Relaxed structures from a DFT study of Ta(NtBu)(NEt2)3 adsorbed on bare Cu2O(111)

They can include metastable forms and reference structures, such as a clean host or a free molecule. Learned potentials proposed many of the starting structures, and made any amorphous part.

A slab (C16Cu64H39N4O32Ta), relaxed in r2SCAN+rVV10 with the first 48 atoms held:
156
Lattice="11.9648 0 0 -5.9824 10.3618 0 0 0 33" pbc="T T F"
O 3.5 1.739 5
O 9.482 1.739 5
O 0.509 6.92 5
O 6.491 6.92 5
Cu -1.04 2.603 5.627
Cu 4.942 2.603 5.627
Cu -4.031 7.784 5.627
Cu 1.951 7.784 5.627
Cu 3.378 0.077 5.687
Cu 9.361 0.077 5.687
Cu 2.124 2.662 5.716
Cu 8.107 2.662 5.716
Cu 0.387 5.258 5.687
Cu 6.369 5.258 5.687
Cu -0.867 7.843 5.716
Cu 5.116 7.843 5.716
O 0.505 3.472 6.111
O 6.487 3.472 6.111
O -2.486 8.653 6.111
O 3.496 8.653 6.111
Cu -2.011 4.684 6.224
Cu 3.971 4.684 6.224
Cu -5.002 9.865 6.224
Cu 0.98 9.865 6.224
O -0.15 0.395 7.472
O 5.833 0.395 7.472
O -3.141 5.576 7.472
O 2.841 5.576 7.472
Cu 0.05 3.676 7.914
Cu 6.032 3.676 7.914
Cu -2.941 8.857 7.914
Cu 3.041 8.857 7.914
Cu 1.334 1.229 8.211
Cu 4.325 1.218 8.158
Cu 7.316 1.229 8.211
Cu 10.307 1.218 8.158
Cu -1.658 6.41 8.211
Cu 1.334 6.399 8.158
Cu 4.325 6.41 8.211
Cu 7.316 6.399 8.158
Cu 2.772 3.872 8.253
Cu 8.754 3.872 8.253
Cu -0.219 9.053 8.253
Cu 5.763 9.053 8.253
O 2.842 2.11 8.836
O 8.824 2.11 8.836
O -0.149 7.291 8.836
O 5.833 7.291 8.836
O -0.232 3.854 9.742
O -3.292 8.799 9.742
O 2.735 9.139 9.733
O 5.817 3.784 9.761
Cu 4.32 4.746 10.298
Cu 1.268 4.79 10.322
Cu 5.717 2.041 10.401
Cu -0.198 2.131 10.44
Cu 2.796 7.42 10.412
Cu -1.825 9.688 10.446
Cu -4.727 9.781 10.386
Cu 1.175 9.901 10.389
Cu 4.263 9.939 10.398
Cu -1.701 4.666 10.536
Cu -3.23 7.117 10.531
Cu 2.745 1.835 10.642
Cu 7.295 4.599 10.566
Cu 8.837 2.138 10.668
Cu 5.773 7.086 10.656
Cu -0.084 7.274 10.663
O 2.81 5.657 10.919
O 5.594 0.307 11.054
O -0.188 0.382 11.054
O 8.777 5.444 11.332
Cu 2.861 4.49 12.401
O 2.68 1.48 12.453
O 8.842 2.162 12.512
O 5.653 6.889 12.484
O 0.044 7.266 12.494
Cu 5.446 5.059 12.743
Cu 0.085 5.41 12.722
Cu -3.38 9.988 12.657
Cu 6.379 0.23 12.794
Cu 1.325 2.662 12.831
Cu 7.108 2.709 12.807
Cu -1.511 3.014 12.783
Cu 4.29 8.078 12.828
Cu 5.964 9.966 12.758
Cu 8.86 0.381 12.946
Cu 4.157 2.5 12.852
Cu 7.236 7.738 12.941
Cu -1.628 7.941 12.892
Cu 1.516 8.302 12.872
Cu -2.865 5.694 13.159
O 0.02 3.731 13.419
O 5.575 3.401 13.468
O 2.989 9.071 13.586
O -3.208 8.456 13.729
H 3.836 0.084 14.52
H 6.028 9.755 14.494
H -0.387 10.276 14.496
H 6.88 5.78 14.645
H 7.658 4.208 14.665
H 1.683 0.075 14.806
H -0.356 6.017 14.887
N -3.032 5.835 15.105
C 7.597 5.166 15.205
C -1.293 10.341 15.194
H -1.981 4.01 15.251
C -5.182 10.062 15.328
H 0.069 1.713 15.388
H 4.783 2.125 15.351
H 5.108 7.095 15.681
H 1.111 8.063 15.674
H 4.328 8.677 15.729
C -2.03 4.972 15.782
H 1.339 9.801 15.826
C -0.652 5.593 15.852
Ta -3.059 7.915 15.922
C 4.835 1.258 16.012
N -1.425 9.124 15.959
C 0.139 0.857 16.065
H 0.092 4.84 16.115
N -4.833 8.899 16.089
C 4.844 7.931 16.337
H 11.095 0.614 16.402
H 6.02 4.428 16.413
C 1.038 8.903 16.37
H 5.789 1.309 16.537
C 7.006 4.87 16.575
H -0.618 6.387 16.597
H 4.029 1.32 16.748
H -2.37 4.768 16.803
H 0.74 1.145 16.93
C 6.085 8.483 17.028
C -0.36 9.005 16.963
H 7.601 4.15 17.138
H 4.133 7.563 17.08
H 6.892 5.766 17.179
H 1.766 8.747 17.168
N -2.943 7.375 17.627
H -0.568 8.121 17.555
H 6.518 7.722 17.67
H 5.806 9.32 17.68
H -0.401 9.855 17.657
H -1.532 5.384 18.821
C -2.801 7.137 19.041
H -0.624 6.884 19.054
H 7.926 5.348 19.167
C -1.523 6.34 19.347
H 7.033 6.854 19.437
H -1.897 9.084 19.38
H -3.656 9.062 19.544
C 7.98 6.341 19.612
C -2.742 8.501 19.746
H -1.455 6.14 20.419
H 8.103 6.225 20.691
H -2.639 8.374 20.827

A slab (C16Cu64H39N4O32Ta), relaxed in r2SCAN+rVV10 with the first 48 atoms held:
156
Lattice="11.9648 0 0 -5.9824 10.3618 0 0 0 33" pbc="T T F"
O 3.5 1.739 5
O 9.482 1.739 5
O 0.509 6.92 5
O 6.491 6.92 5
Cu -1.04 2.603 5.627
Cu 4.942 2.603 5.627
Cu -4.031 7.784 5.627
Cu 1.951 7.784 5.627
Cu 3.378 0.077 5.687
Cu 9.361 0.077 5.687
Cu 2.124 2.662 5.716
Cu 8.107 2.662 5.716
Cu 0.387 5.258 5.687
Cu 6.369 5.258 5.687
Cu -0.867 7.843 5.716
Cu 5.116 7.843 5.716
O 0.505 3.472 6.111
O 6.487 3.472 6.111
O -2.486 8.653 6.111
O 3.496 8.653 6.111
Cu -2.011 4.684 6.224
Cu 3.971 4.684 6.224
Cu -5.002 9.865 6.224
Cu 0.98 9.865 6.224
O -0.15 0.395 7.472
O 5.833 0.395 7.472
O -3.141 5.576 7.472
O 2.841 5.576 7.472
Cu 0.05 3.676 7.914
Cu 6.032 3.676 7.914
Cu -2.941 8.857 7.914
Cu 3.041 8.857 7.914
Cu 1.334 1.229 8.211
Cu 4.325 1.218 8.158
Cu 7.316 1.229 8.211
Cu 10.307 1.218 8.158
Cu -1.658 6.41 8.211
Cu 1.334 6.399 8.158
Cu 4.325 6.41 8.211
Cu 7.316 6.399 8.158
Cu 2.772 3.872 8.253
Cu 8.754 3.872 8.253
Cu -0.219 9.053 8.253
Cu 5.763 9.053 8.253
O 2.842 2.11 8.836
O 8.824 2.11 8.836
O -0.149 7.291 8.836
O 5.833 7.291 8.836
O -0.316 3.778 9.737
O 5.726 3.918 9.735
O 2.757 9.136 9.735
O -3.18 8.798 9.756
Cu 1.181 4.75 10.272
Cu -0.186 2.038 10.379
Cu 5.692 2.179 10.387
Cu 4.223 4.821 10.351
Cu 2.727 7.423 10.427
Cu -1.746 9.787 10.392
Cu 4.346 9.87 10.353
Cu 1.236 9.958 10.393
Cu -1.769 4.625 10.525
Cu -3.206 7.119 10.545
Cu -4.629 9.694 10.474
Cu 2.691 1.854 10.645
Cu 7.21 4.701 10.563
Cu 8.588 2.176 10.658
Cu -0.13 7.161 10.658
Cu 5.727 7.302 10.668
O 2.676 5.663 10.947
O -0.096 0.307 11.047
O 5.676 0.426 10.994
O 8.742 5.446 11.34
O 2.571 1.569 12.467
O 8.35 2.267 12.494
Cu 2.384 4.58 12.467
O -0.029 7.011 12.484
O 5.578 7.37 12.502
Cu 10.854 0.525 12.637
Cu -3.091 10.094 12.641
Cu 5.31 5.541 12.711
Cu 3.92 2.759 12.832
Cu 6.698 3.039 12.75
Cu -0.117 5.162 12.763
Cu 4.091 8.424 12.826
Cu -0.368 10.229 12.788
Cu 1.073 2.575 12.861
Cu 10.058 2.871 12.861
Cu 7.301 7.956 12.86
Cu 1.301 8.227 12.855
Cu 8.456 0.499 12.97
Cu -1.574 7.905 12.953
Cu -3.018 5.762 13.169
O 5.212 3.859 13.387
O -0.338 3.501 13.484
O 2.637 9.191 13.592
O -3.124 8.552 13.723
H 5.867 9.915 14.472
H -0.482 10.239 14.503
H 1.567 0.04 14.58
H 7.414 4.362 14.612
H 6.706 5.968 14.644
H 3.739 0.264 14.668
H -0.498 5.929 14.889
N -3.209 5.922 15.104
C 7.394 5.305 15.183
C -5.275 10.135 15.2
C 4.629 0.068 15.268
H 5.01 2.183 15.28
H -2.229 4.057 15.299
H 0.235 1.866 15.369
H 4.876 7.311 15.576
H 4.182 8.929 15.711
C -2.249 5.033 15.806
H 0.911 8.003 15.774
C -0.851 5.607 15.875
Ta -3.168 8.01 15.921
H 1.258 9.722 15.863
C 0.308 0.993 16.024
C 5.019 1.352 15.989
N -4.944 8.944 15.974
N -1.542 9.258 16.058
H -0.149 4.856 16.243
C 4.68 8.134 16.271
H 6.014 1.303 16.431
H 5.779 4.608 16.364
C 0.904 8.868 16.443
H 11.302 0.868 16.506
C 6.789 4.985 16.541
H -0.813 6.465 16.548
H 1.056 1.195 16.794
H 4.296 1.561 16.782
H -2.604 4.867 16.829
C 5.971 8.593 16.936
H 3.977 7.777 17.027
H 7.342 4.208 17.071
C -0.476 9.084 17.05
H 6.728 5.861 17.181
H 1.632 8.689 17.237
N -3.104 7.462 17.628
H 6.361 7.798 17.565
H 5.765 9.442 17.601
H -0.742 8.229 17.66
H -0.446 9.949 17.727
H -1.718 5.46 18.83
C -2.986 7.215 19.042
H 7.741 5.424 19.142
H -0.81 6.953 19.098
C -1.716 6.41 19.366
H 6.84 6.931 19.386
H -2.088 9.161 19.409
C 7.782 6.418 19.586
H -3.849 9.135 19.551
C -2.937 8.573 19.759
H -1.672 6.198 20.437
H 7.878 6.304 20.668
H -2.847 8.437 20.84

A slab (C16Cu64H39N4O32Ta), relaxed in r2SCAN+rVV10 with the first 48 atoms held:
156
Lattice="11.9648 0 0 -5.9824 10.3618 0 0 0 33" pbc="T T F"
O 3.5 1.739 5
O 9.482 1.739 5
O 0.509 6.92 5
O 6.491 6.92 5
Cu -1.04 2.603 5.627
Cu 4.942 2.603 5.627
Cu -4.031 7.784 5.627
Cu 1.951 7.784 5.627
Cu 3.378 0.077 5.687
Cu 9.361 0.077 5.687
Cu 2.124 2.662 5.716
Cu 8.107 2.662 5.716
Cu 0.387 5.258 5.687
Cu 6.369 5.258 5.687
Cu -0.867 7.843 5.716
Cu 5.116 7.843 5.716
O 0.505 3.472 6.111
O 6.487 3.472 6.111
O -2.486 8.653 6.111
O 3.496 8.653 6.111
Cu -2.011 4.684 6.224
Cu 3.971 4.684 6.224
Cu -5.002 9.865 6.224
Cu 0.98 9.865 6.224
O -0.15 0.395 7.472
O 5.833 0.395 7.472
O -3.141 5.576 7.472
O 2.841 5.576 7.472
Cu 0.05 3.676 7.914
Cu 6.032 3.676 7.914
Cu -2.941 8.857 7.914
Cu 3.041 8.857 7.914
Cu 1.334 1.229 8.211
Cu 4.325 1.218 8.158
Cu 7.316 1.229 8.211
Cu 10.307 1.218 8.158
Cu -1.658 6.41 8.211
Cu 1.334 6.399 8.158
Cu 4.325 6.41 8.211
Cu 7.316 6.399 8.158
Cu 2.772 3.872 8.253
Cu 8.754 3.872 8.253
Cu -0.219 9.053 8.253
Cu 5.763 9.053 8.253
O 2.842 2.11 8.836
O 8.824 2.11 8.836
O -0.149 7.291 8.836
O 5.833 7.291 8.836
O -0.409 3.846 9.709
O 5.749 3.969 9.737
O -3.132 8.932 9.763
O 2.767 9.022 9.751
Cu -0.22 2.089 10.301
Cu 2.706 7.239 10.279
Cu 5.748 2.219 10.357
Cu 1.092 4.684 10.41
Cu 4.19 4.736 10.39
Cu 4.312 9.845 10.357
Cu -1.685 9.876 10.446
Cu 1.297 9.928 10.414
Cu -1.835 4.752 10.499
Cu -4.602 9.809 10.466
Cu 2.601 2.051 10.645
Cu 7.205 4.81 10.556
Cu -3.206 7.263 10.558
Cu 8.575 2.236 10.658
Cu -0.098 7.382 10.66
Cu 5.815 7.404 10.662
O -0.145 0.337 10.976
O 5.785 0.475 11.005
O 2.625 5.509 11.015
O 8.702 5.595 11.357
Cu 10.903 1.014 12.481
O 2.376 2.007 12.465
O 8.252 2.403 12.483
O 0.006 7.454 12.493
O 5.755 7.572 12.495
Cu 2.799 0.191 12.645
Cu 2.993 6.464 12.614
Cu 0.787 2.92 12.714
Cu -0.291 5.611 12.668
Cu 5.334 0.785 12.801
Cu 3.865 3.045 12.774
Cu 6.609 3.171 12.812
Cu 5.383 5.777 12.774
Cu -4.527 8.263 12.827
Cu 9.888 3.169 12.872
Cu -1.547 8.357 12.925
Cu 1.504 8.411 12.948
Cu 8.545 0.659 12.964
Cu 4.242 8.52 12.954
Cu -2.969 6.132 13.138
O -0.539 3.949 13.374
O 5.175 4.101 13.412
O -3.077 9.01 13.72
O 2.834 9.396 13.673
H 1.192 0.146 14.3
H 5.194 0.621 14.489
H 7.522 4.735 14.605
H 6.757 6.319 14.655
H 3.432 0.827 14.804
H -0.412 6.369 14.818
H 5.523 10.295 14.841
N -3.151 6.35 15.081
C 0.576 0.074 15.202
C 7.478 5.678 15.178
C 4.371 0.677 15.338
H 0.377 2.222 15.299
H -2.107 4.521 15.309
H 4.596 2.808 15.442
H 0.85 8.722 15.603
H 7.064 0.101 15.715
C -2.154 5.508 15.79
C -0.771 6.122 15.822
H 4.146 8.934 15.8
H 4.985 7.381 15.866
Ta -3.168 8.441 15.902
C 0.669 1.397 15.957
N -4.991 9.266 15.98
C 4.719 1.947 16.103
N -1.644 9.82 16.063
H 1.692 1.571 16.299
H -0.057 5.424 16.263
C 0.831 9.57 16.294
H 5.909 4.928 16.393
H -0.758 7.033 16.425
C 4.725 8.271 16.445
H 5.748 1.951 16.461
C 6.91 5.34 16.548
H 0.012 1.423 16.828
H -2.489 5.361 16.822
H 4.052 2.055 16.962
C 5.978 8.936 17.008
H 1.627 9.425 17.027
C -0.518 9.677 16.99
H 7.5 4.583 17.067
H 6.834 6.216 17.186
H 4.071 7.96 17.265
N -3.056 7.883 17.603
H -0.695 8.782 17.577
H 5.692 9.841 17.559
H 5.48 0.152 17.701
H 6.456 8.273 17.723
H -1.503 5.976 18.763
H -0.704 7.53 19.032
C -2.894 7.631 19.012
H 7.973 5.752 19.115
C -1.564 6.919 19.308
H 6.964 7.18 19.388
H -2.133 9.633 19.376
C 7.947 6.743 19.568
H -3.884 9.481 19.555
C -2.93 8.984 19.74
H -1.487 6.702 20.376
H 8.07 6.627 20.648
H -2.808 8.848 20.818

A slab (C16Cu64H39N4O32Ta), relaxed in r2SCAN+rVV10 with the first 48 atoms held:
156
Lattice="11.9648 0 0 -5.9824 10.3618 0 0 0 33" pbc="T T F"
O 3.5 1.739 5
O 9.482 1.739 5
O 0.509 6.92 5
O 6.491 6.92 5
Cu -1.04 2.603 5.627
Cu 4.942 2.603 5.627
Cu -4.031 7.784 5.627
Cu 1.951 7.784 5.627
Cu 3.378 0.077 5.687
Cu 9.361 0.077 5.687
Cu 2.124 2.662 5.716
Cu 8.107 2.662 5.716
Cu 0.387 5.258 5.687
Cu 6.369 5.258 5.687
Cu -0.867 7.843 5.716
Cu 5.116 7.843 5.716
O 0.505 3.472 6.111
O 6.487 3.472 6.111
O -2.486 8.653 6.111
O 3.496 8.653 6.111
Cu -2.011 4.684 6.224
Cu 3.971 4.684 6.224
Cu -5.002 9.865 6.224
Cu 0.98 9.865 6.224
O -0.15 0.395 7.472
O 5.833 0.395 7.472
O -3.141 5.576 7.472
O 2.841 5.576 7.472
Cu 0.05 3.676 7.914
Cu 6.032 3.676 7.914
Cu -2.941 8.857 7.914
Cu 3.041 8.857 7.914
Cu 1.334 1.229 8.211
Cu 4.325 1.218 8.158
Cu 7.316 1.229 8.211
Cu 10.307 1.218 8.158
Cu -1.658 6.41 8.211
Cu 1.334 6.399 8.158
Cu 4.325 6.41 8.211
Cu 7.316 6.399 8.158
Cu 2.772 3.872 8.253
Cu 8.754 3.872 8.253
Cu -0.219 9.053 8.253
Cu 5.763 9.053 8.253
O 2.842 2.11 8.836
O 8.824 2.11 8.836
O -0.149 7.291 8.836
O 5.833 7.291 8.836
O -0.266 3.797 9.749
O 2.671 9 9.743
O -3.151 9.151 9.741
O 5.759 3.675 9.761
Cu -1.756 4.766 10.305
Cu -0.251 2.078 10.449
Cu 1.244 4.642 10.423
Cu 4.294 4.621 10.415
Cu 7.209 4.673 10.358
Cu 2.721 7.278 10.426
Cu -3.218 7.42 10.406
Cu 4.191 9.816 10.441
Cu -4.691 9.917 10.454
Cu 5.81 1.995 10.598
Cu 8.811 1.952 10.65
Cu -0.303 7.159 10.645
Cu 1.223 9.835 10.556
Cu -1.661 9.894 10.6
Cu 2.843 2.09 10.657
Cu 5.768 7.254 10.653
O 8.675 5.653 10.931
O 2.769 5.525 11.014
O 11.684 0.335 11.086
O 5.804 0.316 11.435
O 8.834 1.782 12.478
O 2.863 2.134 12.485
Cu 9.03 4.719 12.535
O -0.458 6.968 12.456
O 5.712 7.248 12.48
Cu 4.435 3.08 12.745
Cu 2.729 0.308 12.754
Cu 7.372 2.882 12.788
Cu -0.425 5.161 12.833
Cu 2.999 5.328 12.85
Cu 5.829 5.434 12.778
Cu 4.06 8.037 12.773
Cu -1.893 8.063 12.817
Cu -4.683 8.181 12.762
Cu 2.826 10.327 12.822
Cu 1.264 2.94 12.853
Cu 1.1 7.843 12.857
Cu 5.53 10.289 12.898
Cu 10.318 2.727 12.975
Cu 6.256 0.07 13.247
O 5.953 3.775 13.459
O -3.262 9.023 13.49
O 2.541 8.674 13.638
O -0.219 3.559 13.664
H 4.269 1.291 14.45
H 5.786 9.417 14.433
H 2.732 5.004 14.472
H 3.796 6.544 14.509
H 11.129 0.793 14.729
H -0.733 5.7 14.969
H 8.31 1.339 15.058
H 6.767 2.174 15.051
C 3.126 5.906 15.108
C 5.719 10.298 15.127
N 6.655 0.049 15.172
H 0.762 0.26 15.319
C 4.391 1.152 15.53
C 7.318 1.351 15.52
H -1.155 9.426 15.49
N 2.009 6.668 15.559
H 4.799 4.668 15.679
H -0.556 7.27 15.72
Ta 2.061 8.734 15.776
C -0.665 10.346 15.826
H 3.401 0.945 15.946
H 4.75 2.093 15.948
C -0.426 6.198 15.891
H 1.169 4.79 15.955
N 3.696 9.336 16.136
C 3.976 5.2 16.163
C 1.013 5.838 16.246
H 5.9 7.795 16.207
C 5.034 9.772 16.406
H 3.384 4.484 16.735
H -1.121 5.897 16.678
H 4.383 5.945 16.85
C 5.868 8.602 16.944
H -0.536 10.284 16.908
H 10.428 1.408 17.018
C 7.462 1.661 17.005
H 8.011 2.601 17.107
H -5.071 8.916 17.154
H 1.159 5.886 17.332
C 11.014 0.575 17.41
H -0.631 8.31 17.394
H 8.008 0.882 17.536
H 6.495 1.796 17.493
H 0.07 0.922 17.588
N 1.412 8.644 17.706
H 5.424 8.213 17.862
C 0.077 8.307 18.217
H 10.584 0.27 18.364
H 3.318 9.04 18.412
H 0.065 7.282 18.608
H 2.897 6.619 18.847
C 2.367 8.716 18.82
H -0.331 10.288 19.031
C -0.451 9.239 19.309
C 2.578 7.392 19.55
H -1.514 9.045 19.465
H 2.051 9.483 19.54
H 1.677 7.042 20.057
H 3.356 7.507 20.308
H 0.053 9.087 20.264

The free adsorbate (C16H39N4Ta), relaxed in r2SCAN+rVV10:
60
C16H39N4Ta
Ta -0.028 -0.007 -0.143
C 0.062 -2.452 2.965
C 0.471 -0.976 2.878
C -0.37 -0.15 3.86
C 1.956 -0.831 3.235
N 0.246 -0.498 1.544
H -0.988 -2.566 2.692
H 0.205 -2.838 3.977
H 0.661 -3.051 2.277
H -0.201 -0.478 4.889
H -1.432 -0.259 3.633
H -0.11 0.907 3.782
H 2.263 0.214 3.165
H 2.572 -1.416 2.55
H 2.146 -1.181 4.253
C -4.22 0.688 0.245
C -2.828 1.021 0.771
N -1.78 0.935 -0.239
C -1.962 1.803 -1.398
C -2.024 3.29 -1.066
H -4.226 -0.292 -0.236
H -4.572 1.424 -0.48
H -4.936 0.672 1.068
H -2.563 0.323 1.566
H -2.845 2.02 1.228
H -2.857 1.509 -1.965
H -1.119 1.639 -2.084
H -2.911 3.532 -0.478
H -2.062 3.884 -1.981
H -1.143 3.586 -0.493
C 1.647 2.819 -2.579
C 1.738 1.377 -2.088
N 1.473 1.207 -0.662
C 2.476 1.788 0.222
C 3.798 1.027 0.236
H 1.783 2.862 -3.661
H 2.414 3.448 -2.127
H 0.674 3.251 -2.334
H 2.722 0.963 -2.353
H 1.017 0.765 -2.646
H 2.658 2.837 -0.047
H 2.058 1.798 1.23
H 4.276 1.021 -0.745
H 4.496 1.486 0.94
H 3.631 -0.007 0.54
C 2.037 -2.709 -0.61
C 0.63 -2.888 -1.154
N -0.051 -1.613 -1.349
C -1.024 -1.639 -2.434
C -2.241 -2.513 -2.151
H 2.522 -3.677 -0.463
H 2.012 -2.191 0.351
H 2.642 -2.115 -1.298
H 0.06 -3.548 -0.483
H 0.683 -3.405 -2.123
H -1.366 -0.617 -2.634
H -0.53 -1.982 -3.357
H -2.951 -2.473 -2.98
H -1.953 -3.555 -2.005
H -2.744 -2.168 -1.245
